Relaxed point defects in InAsCdTe (Pmn21)

Each is one defect in a periodic cell, named by the atoms that it adds and removes. Nearby atoms may have rearranged, and its site needn't be the most stable one. Unless it was free, the lattice is the bulk crystal's, which may come from another functional.

One Cd vacancy (As16Cd15In16Te16), relaxed in r2SCAN:
63
Lattice="0 0 -12.6676 8.8512 9.0295 6.3338 0 -18.059 0" pbc="T T T"
Cd 2.211 -5.836 -9.782
Cd 2.094 -14.873 -9.69
In 2.216 -0.944 -9.608
In 2.124 -9.977 -9.542
As 4.435 -1.091 -8.151
As 4.408 -10.112 -8.143
As 0 -1.074 -8.142
As 0 -10.327 -8.005
Te 0 -5.719 -8.005
Te 4.448 -5.694 -8.039
Te 4.413 3.335 -8.008
Te 0 -14.554 -7.851
Cd 4.3 -12.229 -6.561
Cd 0 -3.209 -6.61
Cd 4.44 -3.216 -6.609
In 0 -17.047 -6.5
In 0 -8.19 -6.472
In 4.422 -8.094 -6.435
In 4.425 0.925 -6.435
Te 1.955 -12.333 -5.014
As 2.203 -7.979 -4.973
As 6.642 -7.94 -4.962
As 6.645 1.05 -4.966
As 2.203 1.094 -4.981
Te 6.605 5.689 -4.866
Te 6.638 -3.352 -4.823
Te 2.215 -3.338 -4.839
Cd 2.211 -14.735 -3.54
Cd 2.228 -5.851 -3.444
Cd 6.757 -5.843 -3.356
Cd 6.641 3.194 -3.448
In 2.211 -10.07 -3.328
In 6.635 -9.973 -3.274
In 2.226 -0.918 -3.267
In 6.727 -0.948 -3.208
As 0 -10.116 -1.824
As 4.416 -10.12 -1.817
As 0 -1.067 -1.811
As 4.444 -1.082 -1.809
Te 0 -14.725 -1.712
Te 0 -5.697 -1.682
Te 4.438 -5.695 -1.674
Te 4.403 3.335 -1.705
Cd 0 -12.242 -0.27
Cd 4.411 -12.245 -0.275
Cd 0 -3.202 -0.275
Cd 4.551 -3.2 -0.227
In 0 -17.105 -0.103
In 0 -8.115 -0.107
In 4.427 -8.105 -0.101
In 4.429 0.936 -0.101
Te 6.896 -3.304 1.32
As 2.206 -7.98 1.368
As 6.648 -7.936 1.353
As 6.648 1.05 1.361
As 2.209 1.09 1.372
Te 2.213 -12.381 1.511
Te 2.246 -3.341 1.467
Te 6.636 5.692 1.495
Cd 6.64 -5.705 2.794
Cd 6.624 3.179 2.89
In 6.64 -1.041 3.006
In 6.625 -9.948 3.067
